Relaxed point defects in GaAlAs2 (I-42d)

Each is one defect in a periodic cell, named by the atoms that it adds and removes. Nearby atoms may have rearranged, and its site needn't be the most stable one. Unless it was free, the lattice is the bulk crystal's, which may come from another functional.

One interstitial Ga atom (Al12As24Ga13, charge +1), relaxed in r2SCAN:
49
Lattice="2.8357 -8.5072 -5.6766 2.8357 8.5072 -5.6766 8.5072 -2.8357 5.6766" pbc="T T T"
Ga 5.771 -2.704 -8.374
As 4.351 1.34 -7.173
As 4.266 -4.248 -7.044
As 7.188 -1.327 -7.018
Ga 2.917 2.708 -5.826
Al 5.707 -5.677 -5.672
Al 11.332 0.012 -5.662
Ga 8.502 2.839 -5.675
Ga 8.527 -2.829 -5.64
Al 5.691 0.005 -5.636
As 4.274 -7.08 -4.267
As 12.758 -4.234 -4.271
As 4.263 -1.425 -4.252
As 4.252 4.267 -4.269
As 7.094 -4.245 -4.248
As 9.934 -1.404 -4.236
As 7.084 1.441 -4.24
Ga 2.877 -5.651 -2.868
Al 5.714 -8.465 -2.85
Ga 8.501 -5.655 -2.829
Al 5.668 -2.845 -2.836
Al 11.329 -2.845 -2.845
Ga 2.843 -0.022 -2.838
Ga 8.47 -0.018 -2.85
Al 5.643 2.825 -2.839
As 9.907 1.408 -1.47
As 7.028 4.285 -1.454
As 9.878 -9.965 -1.373
As 7.105 -7.067 -1.404
As 4.254 -4.253 -1.413
As 9.928 -4.249 -1.418
As 1.409 -1.419 -1.427
As 7.073 -1.426 -1.418
As 4.242 1.411 -1.432
Al 8.421 2.874 -0.079
Ga 11.331 -5.653 0.014
Al 8.481 -2.855 -0.019
Al 2.838 -2.822 -0.025
Ga 0.024 0.006 0.001
Ga 5.636 -0.022 -0.019
As 9.929 -7.092 1.422
As 7.076 -4.254 1.422
As 9.922 -1.463 1.409
As 4.238 -1.423 1.418
As 7.038 1.396 1.417
Ga 9.99 1.419 1.416
Al 8.511 -5.663 2.819
Ga 5.655 -2.838 2.821
Al 8.44 -0.066 2.902

One interstitial Al atom (Al13As24Ga12, charge +3), relaxed in r2SCAN:
49
Lattice="2.8357 -8.5072 -5.6766 2.8357 8.5072 -5.6766 8.5072 -2.8357 5.6766" pbc="T T T"
Ga 5.675 -2.826 -8.509
Al 8.483 -0.002 -8.524
As 4.276 -4.234 -7.078
As 7.085 -1.416 -7.101
As 4.28 1.404 -7.122
Ga 2.835 -8.48 -5.661
Al 5.651 -5.675 -5.663
Ga 2.836 -2.864 -5.661
Ga 8.502 -2.816 -5.706
Al 5.683 -0.005 -5.701
Ga 2.986 2.836 -5.681
As 4.254 -7.086 -4.254
As 7.104 -4.248 -4.285
As 4.258 -1.412 -4.279
As 9.948 -1.444 -4.289
As 7.069 1.44 -4.293
As 12.786 -4.231 -4.234
As 4.27 4.28 -4.235
Ga 8.515 0.004 -3.005
Al 5.61 -2.908 -2.91
Al 5.686 2.843 -2.856
Ga 2.859 -5.667 -2.842
Al 11.351 -2.826 -2.848
Ga 8.41 -5.586 -2.74
Ga 2.917 -0.105 -2.739
As 9.907 -9.944 -1.406
As 7.084 -7.122 -1.423
As 4.256 -4.25 -1.41
As 9.969 -4.268 -1.425
As 1.392 -1.425 -1.389
As 7.091 -1.428 -1.434
As 9.928 1.426 -1.423
As 4.243 1.459 -1.434
As 7.07 4.274 -1.441
Al 8.518 -8.504 -0.005
Ga 5.677 -5.683 -0.033
Al 8.504 -2.962 0.002
Al 2.843 -2.841 -0.007
Ga 5.538 -0.011 0
Al 8.513 -0.002 -0.013
Al 8.515 2.972 -0.005
As 9.932 -7.11 1.427
As 7.051 -4.28 1.434
As 4.23 -1.436 1.442
As 9.926 -1.42 1.42
As 7.102 1.419 1.406
Al 8.574 -5.621 2.766
Ga 5.67 -2.829 2.838
Al 8.51 -0.001 2.956
